Relaxed structures from a DFT study of an O vacancy holding one H in amorphous InGaZnO4

They can include metastable forms and reference structures, such as a clean host or a free molecule. Learned potentials proposed many of the starting structures, and made any amorphous part.

A periodic cell (Ga24HIn24O95Zn24, charge -1), relaxed in r2SCAN:
168
Lattice="12.8387 0 0 0 12.8387 0 0 0 12.8387" pbc="T T T"
O 2.42 6.028 0.106
O 12.612 9.302 0.16
In 12.814 12.594 0.215
In 6.712 12.186 0.342
O 6.785 3.907 0.461
O 9.8 6.594 0.461
Zn 3.099 10.525 0.46
O 9.938 9.748 0.648
O 7.089 9.995 0.553
In 1.628 2.261 0.657
Ga 5.339 2.846 0.749
Zn 11.378 2.777 0.651
In 0.817 7.592 0.654
In 8.487 8.253 0.745
O 5.713 1.091 0.874
Zn 9.556 11.645 0.908
O 2.74 8.513 0.993
O 4.949 6.197 1.09
Zn 4.085 0.153 1.354
O 4.823 11.214 1.416
O 1.535 11.537 1.424
Zn 8.46 3.671 1.514
Ga 3.406 5.182 1.549
O 12.653 1.631 1.644
O 11.354 11.937 1.617
Zn 11.689 9.989 1.771
O 1.929 3.943 1.994
Zn 10.866 5.998 1.985
O 8.086 12.32 1.966
O 10.493 4.028 2.105
O 2.697 1.121 2.296
O 12.736 6.619 2.287
O 4.627 3.628 2.375
In 6.164 9.971 2.514
O 7.594 8.26 2.649
Zn 6.053 6.763 2.702
O 7.583 5.283 2.822
Ga 3.07 8.11 2.833
O 7.608 2.394 2.868
Zn 11.804 0.456 3.03
O 2.823 6.261 3.028
Ga 1.839 12.385 3.027
O 4.841 8.443 3.185
Ga 8.327 0.76 3.253
In 3.028 2.752 3.533
In 0.79 5.131 3.542
O 1.651 8.99 3.54
O 10.159 1.378 3.621
O 10.066 6.741 3.585
O 11.323 9.338 3.557
Ga 10.633 3.189 3.747
In 6.298 3.822 3.667
Zn 9.302 8.494 3.737
Zn 12.769 8.07 3.803
O 0.48 0.058 4.137
Ga 8.743 5.698 4.201
O 3.106 11.755 4.184
O 12.336 3.59 4.325
O 5.348 5.703 4.339
O 6.117 10.552 4.488
O 9.306 3.998 4.78
O 2.35 4.283 4.754
O 4.32 1.894 4.893
Ga 3.539 5.732 4.915
Zn 2.203 10.176 4.947
O 8.206 12.697 4.852
O 0.116 6.581 4.979
Zn 5.06 8.982 5.173
O 9.03 9.527 5.283
Zn 4.138 12.821 5.386
O 3.422 7.462 5.478
In 11.013 10.109 5.556
Zn 9.802 0.668 5.731
O 6.638 3.721 5.741
Ga 7.08 11.493 5.715
O 8.141 6.345 5.815
O 11.069 12.135 5.769
O 0.57 10.34 6.02
Ga 8.383 3.313 6.244
In 0.236 12.423 6.239
O 3.689 9.993 6.303
In 12.546 3.177 6.372
In 6.105 6.075 6.4
O 5.811 12.77 6.442
O 10.644 2.393 6.458
In 4.731 2.972 6.602
O 6.131 8.17 6.572
O 4.152 5 6.684
Ga 12.782 6.462 6.75
Zn 8.033 8.738 6.715
O 8.379 1.561 7.023
O 0.544 1.461 7.057
O 0.737 4.78 7.121
O 2.652 12.676 7.058
O 11.408 9.011 7.264
O 7.403 10.616 7.346
Zn 9.304 6.081 7.373
In 3.054 8.176 7.351
O 11.218 5.929 7.623
O 0.944 7.737 7.646
Ga 6.78 0.874 7.705
Ga 3.273 11.115 7.727
O 3.051 2.658 7.824
O 8.675 4.231 7.842
Ga 0.235 9.727 7.895
Ga 2.017 1.212 8.159
O 5.958 2.457 8.182
In 2.465 4.605 8.238
O 8.861 7.748 8.303
Zn 5.95 9.716 8.278
O 12.592 11.537 8.278
In 9.936 2.341 8.436
O 2.122 9.87 8.521
O 6.131 5.872 8.558
O 2.953 6.526 8.8
O 4.561 8.519 8.921
Zn 10.486 8.825 8.937
O 11.812 3.262 9.043
O 4.566 11.17 9.008
Ga 11.71 5.091 9.19
O 7.084 0.132 9.335
In 6.966 3.96 9.306
Ga 4.72 6.734 9.378
O 10.699 0.726 9.606
Ga 1.091 7.538 9.591
Ga 11.414 11.841 9.611
O 0.497 5.782 9.709
O 12.645 8.933 9.732
O 9.965 10.649 9.703
O 1.297 0.834 9.828
O 8.673 2.693 10.097
O 7.11 9.348 10.088
In 8.017 11.287 10.053
Zn 5.256 12.663 10.092
In 8.089 7.43 10.213
Zn 3.499 9.843 10.224
O 2.463 3.879 10.255
O 3.86 1.083 10.452
In 12.558 1.971 10.534
O 10.517 5.355 10.55
O 5.495 3.808 10.784
O 7.755 5.415 10.766
Ga 3.924 2.91 10.86
O 10.069 8.141 10.909
O 2.023 8.12 11.105
O 4.603 6.517 11.169
Zn 0.73 9.946 11.237
O 6.123 11.418 11.349
O 12.067 11.362 11.328
Ga 2.39 0.178 11.378
In 9.447 1.26 11.444
Zn 9.163 4.221 11.363
O 2.34 11.083 11.387
In 1.229 5.012 11.55
Ga 10.85 6.693 11.783
Ga 6.201 9.466 11.795
Zn 10.896 9.777 11.757
O 4.399 9.22 11.925
O 8.651 12.302 12.009
O 11.433 1.187 12.116
O 7.069 7.641 12.137
O 0.207 3.324 12.165
In 6.127 5.543 12.2
O 12.557 6.366 12.255
Ga 3.508 7.565 12.259
H 3.522 12.804 12.646
O 3.654 3.045 12.746
O 9.484 2.959 12.767

A periodic cell (Ga24HIn24O95Zn24, charge -1), relaxed in HSE06:
168
Lattice="12.8387 0 0 0 12.8387 0 0 0 12.8387" pbc="T T T"
O 2.423 6.039 0.086
O 12.614 9.289 0.169
In 12.817 12.609 0.213
O 6.783 3.914 0.449
In 6.702 12.194 0.366
O 9.822 6.629 0.47
Zn 3.095 10.547 0.456
Zn 11.386 2.791 0.643
O 9.93 9.759 0.645
O 7.084 10.003 0.564
In 1.633 2.265 0.66
In 0.815 7.587 0.668
In 8.49 8.266 0.742
Ga 5.345 2.851 0.752
O 5.706 1.096 0.87
Zn 9.55 11.657 0.9
O 2.73 8.508 0.981
O 4.958 6.166 1.082
Zn 4.082 0.164 1.365
O 4.828 11.22 1.429
O 1.529 11.564 1.426
Zn 8.456 3.655 1.504
Ga 3.401 5.189 1.534
O 12.659 1.634 1.63
O 11.356 11.944 1.598
Zn 11.68 9.999 1.775
O 1.943 3.947 1.986
Zn 10.857 5.994 1.999
O 8.09 12.343 1.956
O 10.491 4.018 2.111
O 2.691 1.136 2.306
O 12.743 6.605 2.289
O 4.645 3.614 2.384
In 6.15 9.954 2.506
O 7.597 8.254 2.63
Zn 6.054 6.746 2.698
O 7.589 5.27 2.841
Ga 3.072 8.105 2.819
O 7.606 2.391 2.864
Zn 11.798 0.459 3.011
O 2.828 6.262 3.013
Ga 1.826 12.404 3.032
O 4.84 8.433 3.172
Ga 8.326 0.763 3.256
In 3.044 2.767 3.525
In 0.794 5.126 3.54
O 1.664 8.979 3.544
O 10.158 1.376 3.627
O 10.06 6.713 3.605
O 11.338 9.325 3.564
In 6.305 3.819 3.663
Zn 9.295 8.465 3.737
Ga 10.631 3.183 3.751
Zn 12.787 8.056 3.817
O 0.455 0.048 4.135
Ga 8.747 5.665 4.221
O 3.084 11.773 4.191
O 12.334 3.593 4.321
O 5.347 5.691 4.337
O 6.122 10.535 4.467
O 2.348 4.29 4.73
O 9.31 3.967 4.801
O 8.192 12.698 4.847
O 4.282 1.907 4.915
Ga 3.542 5.729 4.907
Zn 2.199 10.185 4.947
O 0.12 6.557 4.988
Zn 5.059 8.974 5.173
O 9.048 9.479 5.29
Zn 4.097 0.005 5.415
O 3.415 7.449 5.483
In 10.999 10.094 5.552
Zn 9.797 0.661 5.731
O 6.626 3.697 5.724
Ga 7.046 11.503 5.697
O 8.134 6.29 5.831
O 11.048 12.109 5.775
O 0.575 10.362 6.032
In 0.196 12.421 6.231
In 12.564 3.156 6.348
Ga 8.357 3.315 6.257
O 3.684 9.98 6.307
In 6.095 6.061 6.391
O 5.812 12.788 6.431
O 10.685 2.362 6.487
O 6.13 8.133 6.544
In 4.731 2.971 6.61
O 4.146 4.982 6.664
Zn 8.007 8.739 6.715
Ga 12.793 6.433 6.757
O 0.589 1.45 7.004
O 8.391 1.565 7.021
O 0.729 4.746 7.14
O 2.696 12.673 7.084
In 3.05 8.164 7.346
O 11.411 9.041 7.27
O 7.365 10.601 7.303
Zn 9.302 6.079 7.392
O 11.226 5.927 7.635
O 0.942 7.723 7.643
Ga 6.791 0.872 7.698
Ga 3.271 11.095 7.732
O 3.064 2.658 7.842
O 8.675 4.219 7.849
Ga 0.23 9.749 7.896
Ga 2.026 1.209 8.146
O 5.979 2.461 8.165
In 2.472 4.597 8.234
O 8.851 7.748 8.321
Zn 5.945 9.742 8.306
O 12.582 11.554 8.287
In 9.945 2.344 8.439
O 6.101 5.832 8.533
O 2.114 9.856 8.509
O 2.964 6.509 8.776
O 4.565 8.505 8.898
Zn 10.469 8.85 8.93
O 4.549 11.155 9.026
O 11.801 3.261 9.088
Ga 11.716 5.089 9.199
O 7.069 0.099 9.313
In 6.96 3.963 9.304
Ga 4.721 6.724 9.363
O 10.683 0.728 9.612
Ga 1.076 7.551 9.578
Ga 11.404 11.851 9.621
O 0.495 5.796 9.716
O 12.645 8.947 9.728
O 9.95 10.669 9.715
O 1.305 0.86 9.817
O 8.671 2.693 10.089
O 7.121 9.374 10.107
In 8.022 11.314 10.112
Zn 5.25 12.652 10.097
In 8.105 7.458 10.236
Zn 3.479 9.819 10.225
O 2.477 3.901 10.258
O 3.866 1.088 10.486
In 12.584 1.984 10.548
O 10.528 5.369 10.562
O 5.496 3.811 10.779
O 7.745 5.438 10.75
Ga 3.923 2.918 10.869
O 10.079 8.145 10.915
O 2.048 8.137 11.06
O 4.62 6.538 11.159
Zn 0.725 9.954 11.238
Zn 9.158 4.231 11.335
O 12.064 11.371 11.336
Ga 2.389 0.184 11.378
In 9.466 1.283 11.439
O 2.33 11.092 11.384
O 6.138 11.434 11.373
In 1.236 5.022 11.541
Ga 10.863 6.702 11.79
Ga 6.202 9.478 11.805
Zn 10.906 9.776 11.768
O 4.405 9.223 11.927
O 8.646 12.347 12.012
O 11.446 1.204 12.103
O 7.084 7.655 12.14
O 0.234 3.337 12.166
In 6.123 5.541 12.183
O 12.574 6.382 12.249
Ga 3.499 7.575 12.235
H 3.529 12.761 12.648
O 9.496 2.975 12.749
O 3.662 3.052 12.753

A periodic cell (Ga24HIn24O95Zn24, charge +1), relaxed in r2SCAN:
168
Lattice="12.8387 0 0 0 12.8387 0 0 0 12.8387" pbc="T T T"
O 2.419 6.048 0.072
O 12.703 9.395 0.203
In 12.649 12.592 0.194
Zn 3.459 10.413 0.264
In 6.594 12.228 0.347
O 6.698 3.761 0.418
O 9.835 6.565 0.408
O 9.944 9.722 0.521
O 7.134 10.005 0.527
In 1.702 2.255 0.646
Zn 11.413 2.78 0.639
In 0.854 7.624 0.622
In 8.514 8.198 0.682
Ga 5.254 2.742 0.848
O 2.804 8.546 0.935
Zn 9.426 11.579 0.863
O 4.952 6.191 1.024
O 5.439 0.961 1.116
O 4.834 11.161 1.428
Zn 8.403 3.634 1.465
Ga 3.4 5.195 1.52
O 12.726 1.483 1.574
O 1.419 11.576 1.614
O 11.235 11.913 1.605
Zn 11.552 9.937 1.726
Zn 10.909 5.977 1.928
H 1.276 10.652 1.901
O 1.901 3.968 1.983
O 7.995 12.301 1.952
O 10.585 3.997 2.056
O 2.691 1.171 2.324
O 12.757 6.684 2.256
Zn 4.269 12.756 2.307
O 4.592 3.668 2.399
In 6.294 9.922 2.494
Zn 6.053 6.745 2.645
O 7.651 8.21 2.599
O 7.584 5.247 2.747
O 7.544 2.374 2.82
Ga 3.112 8.155 2.786
Zn 11.701 0.415 3
O 2.827 6.316 2.979
O 4.889 8.451 3.135
Ga 8.291 0.761 3.222
Ga 1.719 12.634 3.152
O 1.692 9.159 3.393
In 0.777 5.192 3.524
O 10.097 6.691 3.53
O 11.333 9.348 3.541
O 10.125 1.394 3.579
In 2.991 2.843 3.558
Ga 10.65 3.198 3.722
In 6.288 3.832 3.661
Zn 9.345 8.432 3.724
Zn 12.835 8.144 3.759
O 3.207 11.96 4.035
Ga 8.742 5.681 4.131
O 0.342 0.157 4.22
O 12.348 3.624 4.307
O 5.356 5.734 4.305
O 6.096 10.61 4.419
O 9.286 3.979 4.717
O 2.332 4.377 4.756
O 8.192 12.712 4.821
O 4.311 1.964 4.886
Ga 3.549 5.801 4.889
Zn 2.231 10.252 4.893
O 0.169 6.675 4.953
Zn 5.069 9.014 5.118
O 9.023 9.504 5.225
O 3.383 7.549 5.397
Zn 4.121 0.088 5.486
In 10.981 10.112 5.536
Zn 9.768 0.688 5.708
O 6.646 3.761 5.73
O 8.165 6.356 5.745
Ga 7.064 11.515 5.679
O 10.994 12.124 5.837
O 0.611 10.407 5.991
Ga 8.394 3.33 6.214
O 3.684 10.075 6.224
In 0.137 12.451 6.308
O 10.65 2.405 6.415
In 12.543 3.219 6.356
In 6.141 6.096 6.362
O 5.82 12.788 6.439
O 6.122 8.187 6.507
In 4.746 3.046 6.604
O 4.161 5.073 6.664
Ga 12.807 6.516 6.719
Zn 8.021 8.747 6.667
O 0.545 1.499 7.046
O 8.381 1.582 7.005
O 2.7 12.732 7.036
O 0.737 4.823 7.104
Zn 9.323 6.102 7.308
In 3.079 8.211 7.302
O 11.431 9.068 7.26
O 7.415 10.627 7.288
O 11.237 5.993 7.589
O 0.965 7.79 7.633
Ga 6.791 0.889 7.699
Ga 3.296 11.151 7.693
O 3.077 2.701 7.838
O 8.702 4.254 7.805
Ga 0.266 9.748 7.886
Ga 2.021 1.264 8.114
O 5.963 2.469 8.166
In 2.453 4.645 8.247
O 8.853 7.761 8.25
Zn 5.989 9.752 8.257
O 12.64 11.563 8.293
In 9.949 2.366 8.398
O 6.19 5.913 8.53
O 2.162 9.91 8.503
O 2.97 6.567 8.772
O 4.598 8.538 8.858
Zn 10.469 8.829 8.894
O 11.841 3.292 8.972
O 4.581 11.192 8.98
Ga 11.743 5.125 9.133
O 7.078 0.139 9.333
In 6.989 3.973 9.268
Ga 4.75 6.749 9.328
O 10.734 0.757 9.583
Ga 1.121 7.57 9.581
Ga 11.436 11.872 9.597
O 0.531 5.808 9.685
O 12.697 8.985 9.746
O 1.316 0.876 9.8
O 10.007 10.667 9.759
O 8.693 2.708 10.06
O 7.158 9.383 10.05
In 8.037 11.321 10.075
Zn 5.252 12.66 10.082
In 8.078 7.404 10.152
Zn 3.539 9.819 10.159
O 2.442 3.86 10.253
In 12.541 2.018 10.476
O 10.571 5.32 10.525
O 3.902 1.04 10.723
O 5.473 3.821 10.703
O 7.763 5.392 10.762
O 10.09 8.116 10.831
Ga 3.918 2.929 10.882
O 4.628 6.498 11.115
O 2.086 8.188 11.073
Ga 2.296 0.231 11.347
Zn 9.194 4.229 11.343
Zn 0.825 9.97 11.262
O 12.154 11.393 11.302
In 9.42 1.289 11.425
O 6.089 11.418 11.363
In 1.216 5.011 11.54
O 2.485 11.168 11.489
Zn 10.922 9.78 11.638
Ga 10.872 6.687 11.725
O 4.477 9.176 11.848
Ga 6.283 9.448 11.761
O 8.597 12.351 12.001
O 11.423 1.233 12.076
O 7.09 7.638 12.077
O 0.251 3.286 12.169
In 6.1 5.44 12.156
O 12.587 6.416 12.213
Ga 3.555 7.525 12.227
O 9.474 2.968 12.758
O 3.64 3.108 12.763

A periodic cell (Ga24HIn24O95Zn24, charge +1), relaxed in HSE06:
168
Lattice="12.8387 0 0 0 12.8387 0 0 0 12.8387" pbc="T T T"
O 2.428 6.05 0.052
O 12.706 9.374 0.206
In 12.658 12.621 0.187
Zn 3.467 10.406 0.25
O 6.682 3.75 0.411
O 9.862 6.61 0.416
In 6.589 12.232 0.377
O 9.939 9.744 0.522
O 7.128 10.023 0.544
Zn 11.413 2.798 0.636
In 0.855 7.613 0.635
In 1.696 2.267 0.656
In 8.525 8.221 0.683
Ga 5.244 2.731 0.853
O 2.798 8.532 0.923
Zn 9.435 11.607 0.852
O 4.961 6.159 1.013
O 5.433 0.955 1.133
O 4.826 11.156 1.434
Zn 8.389 3.618 1.456
Ga 3.396 5.205 1.514
O 12.723 1.501 1.568
O 1.407 11.595 1.63
O 11.251 11.925 1.584
Zn 11.553 9.953 1.726
Zn 10.898 5.975 1.941
H 1.284 10.672 1.907
O 8.014 12.341 1.933
O 1.914 3.976 1.978
O 10.582 3.992 2.066
O 2.676 1.188 2.336
O 12.765 6.67 2.259
Zn 4.251 12.749 2.316
O 4.599 3.656 2.402
In 6.273 9.897 2.485
Zn 6.055 6.725 2.638
O 7.653 8.208 2.579
O 7.543 2.376 2.828
O 7.588 5.233 2.767
Ga 3.112 8.152 2.775
Zn 11.701 0.421 2.988
O 2.828 6.319 2.968
O 4.886 8.436 3.123
Ga 8.295 0.769 3.227
Ga 1.708 12.653 3.162
O 1.704 9.153 3.397
In 0.776 5.189 3.526
O 10.088 6.667 3.547
O 11.345 9.343 3.545
O 10.128 1.394 3.587
In 3.002 2.856 3.553
Ga 10.649 3.195 3.728
In 6.287 3.828 3.656
Zn 9.339 8.409 3.721
Zn 0.009 8.135 3.769
O 3.195 11.982 4.039
O 0.327 0.154 4.223
Ga 8.746 5.65 4.151
O 12.345 3.628 4.308
O 5.348 5.718 4.298
O 6.101 10.593 4.397
O 9.293 3.954 4.742
O 2.325 4.383 4.734
O 8.185 12.708 4.813
O 4.281 1.98 4.906
Ga 3.547 5.799 4.883
Zn 2.231 10.261 4.896
O 0.165 6.656 4.96
Zn 5.07 9.003 5.119
O 9.04 9.457 5.235
O 3.373 7.538 5.401
Zn 4.102 0.11 5.506
In 10.966 10.098 5.533
Zn 9.767 0.68 5.708
O 6.632 3.745 5.714
Ga 7.042 11.517 5.66
O 8.159 6.307 5.761
O 10.979 12.099 5.835
O 0.624 10.433 6.006
Ga 8.365 3.333 6.226
O 3.685 10.063 6.227
In 12.561 3.196 6.336
In 6.13 6.073 6.348
In 0.102 12.45 6.308
O 10.692 2.371 6.445
O 5.828 12.8 6.423
O 6.119 8.143 6.478
In 4.741 3.048 6.611
O 4.149 5.056 6.642
Ga 12.814 6.493 6.725
Zn 7.992 8.739 6.665
O 0.587 1.486 7.003
O 8.392 1.587 7.001
O 0.726 4.794 7.12
O 2.748 12.731 7.073
O 7.382 10.607 7.247
Zn 9.319 6.1 7.329
In 3.078 8.199 7.297
O 11.436 9.097 7.264
O 11.242 5.997 7.602
O 0.964 7.778 7.628
Ga 6.801 0.887 7.688
Ga 3.299 11.13 7.697
O 8.701 4.241 7.811
O 3.084 2.704 7.854
Ga 0.267 9.766 7.887
Ga 2.031 1.26 8.11
O 5.982 2.472 8.145
In 2.454 4.639 8.242
O 8.84 7.758 8.275
Zn 5.987 9.779 8.29
O 12.63 11.578 8.299
In 9.956 2.37 8.399
O 6.152 5.857 8.498
O 2.16 9.894 8.49
O 2.979 6.55 8.75
O 4.606 8.518 8.835
Zn 10.45 8.856 8.883
O 11.827 3.297 9.014
O 4.568 11.169 8.999
Ga 11.746 5.129 9.141
O 7.063 0.108 9.307
In 6.979 3.972 9.264
Ga 4.752 6.733 9.309
O 10.728 0.766 9.592
Ga 1.114 7.581 9.568
Ga 11.431 11.884 9.608
O 0.528 5.821 9.692
O 12.709 9 9.744
O 1.311 0.897 9.794
O 9.997 10.689 9.769
O 8.691 2.711 10.052
O 7.171 9.417 10.067
In 8.044 11.351 10.124
Zn 5.246 12.644 10.087
In 8.103 7.436 10.187
Zn 3.526 9.779 10.153
O 2.456 3.881 10.253
In 12.551 2.027 10.489
O 10.575 5.346 10.531
O 3.89 1.035 10.721
O 5.47 3.803 10.7
O 7.741 5.416 10.752
O 10.108 8.127 10.835
Ga 3.91 2.921 10.883
O 2.118 8.198 11.031
O 4.653 6.513 11.103
Ga 2.286 0.225 11.334
Zn 9.187 4.247 11.311
Zn 0.82 9.976 11.271
O 12.151 11.407 11.312
In 9.434 1.318 11.424
O 6.104 11.44 11.392
In 1.223 5.018 11.53
O 2.478 11.17 11.491
Zn 10.927 9.79 11.645
Ga 10.892 6.703 11.731
Ga 6.291 9.464 11.772
O 4.491 9.174 11.85
O 8.602 12.394 11.997
O 11.427 1.254 12.071
In 6.083 5.412 12.138
O 7.118 7.672 12.081
O 0.273 3.297 12.166
O 12.606 6.425 12.209
Ga 3.553 7.524 12.203
O 9.476 2.994 12.741
O 3.635 3.079 12.761

A periodic cell (Ga24HIn24O95Zn24, charge +1), relaxed in r2SCAN:
168
Lattice="12.8387 0 0 0 12.8387 0 0 0 12.8387" pbc="T T T"
O 3.769 3.438 0.055
O 2.414 6.086 0.164
O 12.636 9.369 0.204
In 6.653 12.177 0.239
In 12.75 12.599 0.17
O 6.817 3.893 0.445
O 9.8 6.552 0.457
O 7.068 9.994 0.484
Zn 3.074 10.501 0.536
O 5.357 1.044 0.585
Zn 11.392 2.81 0.579
O 9.912 9.734 0.575
In 1.617 2.26 0.724
In 0.855 7.668 0.676
In 8.482 8.216 0.657
Ga 5.403 2.856 0.892
Zn 9.447 11.61 0.866
O 4.917 6.28 1.014
O 2.788 8.539 1.065
O 1.577 11.685 1.329
O 4.828 11.248 1.372
Zn 8.492 3.661 1.468
Ga 3.416 5.081 1.503
O 11.254 11.957 1.55
O 12.582 1.584 1.577
Zn 11.615 10.008 1.731
Zn 4.192 0.074 1.891
O 7.958 12.326 1.913
O 10.461 4.046 2.044
Zn 10.897 6.019 1.974
O 1.934 3.914 2.072
O 12.764 6.644 2.276
O 2.726 1.159 2.385
O 4.683 3.646 2.474
In 6.213 9.966 2.478
O 7.624 8.277 2.582
O 7.45 2.342 2.73
Zn 6.071 6.788 2.709
O 7.581 5.33 2.801
Ga 3.087 8.088 2.907
Zn 11.705 0.445 2.978
O 2.891 6.23 3.029
Ga 1.766 12.411 3.01
Ga 8.26 0.761 3.211
O 4.876 8.445 3.168
In 0.833 5.175 3.547
O 11.321 9.368 3.527
O 10.087 1.407 3.598
In 3.047 2.8 3.63
O 10.103 6.778 3.57
Zn 9.331 8.534 3.644
O 1.67 9.002 3.571
Ga 10.628 3.214 3.68
In 6.378 3.865 3.729
Zn 12.766 8.098 3.804
O 0.385 0.016 4.08
O 3.146 11.764 4.055
Ga 8.763 5.753 4.167
O 12.324 3.628 4.268
O 5.405 5.748 4.374
O 6.084 10.553 4.456
O 9.267 4.013 4.682
O 2.37 4.339 4.827
O 8.16 12.69 4.804
O 4.348 1.876 4.938
Ga 3.594 5.768 4.933
Zn 2.241 10.221 4.944
O 0.134 6.607 4.983
Zn 5.062 8.985 5.168
O 8.978 9.597 5.176
Zn 4.157 12.782 5.366
O 3.455 7.522 5.479
In 10.967 10.142 5.504
Zn 9.753 0.677 5.688
Ga 7.102 11.434 5.691
O 6.72 3.748 5.79
O 8.195 6.411 5.799
O 11.026 12.161 5.765
O 0.6 10.361 6.007
Ga 8.517 3.325 6.242
In 0.196 12.435 6.188
In 12.505 3.269 6.317
O 10.588 2.517 6.448
In 6.176 6.06 6.44
O 3.725 10.072 6.388
O 5.809 12.691 6.455
In 4.8 2.995 6.613
O 6.163 8.168 6.568
Zn 8.139 8.651 6.598
O 4.234 5.022 6.707
Ga 12.805 6.47 6.752
O 2.543 12.673 6.827
O 0.496 1.522 6.926
O 8.411 1.557 6.971
O 0.767 4.789 7.132
O 11.384 9.029 7.186
O 7.451 10.574 7.338
Zn 9.36 6.064 7.359
In 3.033 8.22 7.362
Ga 6.823 0.872 7.614
O 11.26 5.883 7.633
O 0.935 7.757 7.668
Ga 3.12 11.191 7.744
O 3.118 2.689 7.85
O 8.703 4.255 7.844
Ga 0.193 9.75 7.846
Ga 2.02 1.27 7.894
O 5.989 2.416 8.199
In 2.499 4.639 8.246
O 8.892 7.74 8.248
Zn 6.142 9.427 8.172
O 12.611 11.575 8.258
In 10.001 2.261 8.454
O 6.237 6.026 8.634
O 2.085 9.887 8.551
O 3.05 6.549 8.748
Zn 10.509 8.762 8.906
O 4.557 8.672 8.976
O 11.907 3.167 9.078
O 7.14 0.096 9.237
Ga 11.763 5.011 9.185
In 7.038 3.945 9.276
O 3.799 11.997 9.261
Ga 4.75 6.819 9.414
O 10.322 0.462 9.464
Ga 0.94 7.585 9.608
Ga 11.41 11.827 9.587
O 1.5 0.882 9.66
O 0.546 5.774 9.677
O 12.506 8.963 9.679
O 10.029 10.536 9.781
In 8.098 11.261 9.941
O 7.147 9.325 10.028
Zn 5.419 12.705 9.981
O 8.706 2.67 10.069
In 8.076 7.357 10.137
O 2.334 3.796 10.309
Zn 3.306 9.543 10.354
In 0.155 2.197 10.615
O 10.624 5.254 10.592
Ga 2.642 12.637 10.624
O 5.497 3.854 10.696
O 7.833 5.348 10.767
O 10.011 8.06 10.894
Ga 3.893 3.152 11.038
O 1.934 8.209 11.04
O 4.071 1.125 11.104
O 4.571 6.467 11.178
O 6.066 11.385 11.245
Zn 0.665 9.901 11.288
O 12.116 11.373 11.296
In 9.546 1.19 11.369
Zn 9.234 4.136 11.351
O 2.378 11.058 11.499
In 1.219 5.154 11.592
Ga 6.21 9.447 11.715
Zn 10.807 9.785 11.656
O 11.613 1.223 11.841
Ga 10.835 6.66 11.773
H 4.468 1.024 12.03
O 4.431 9.131 11.987
O 8.602 12.292 11.96
In 6.174 5.497 12.133
O 7.051 7.606 12.065
O 12.587 6.552 12.177
O 0.208 3.497 12.303
Ga 3.803 7.445 12.599
O 9.519 2.834 12.749
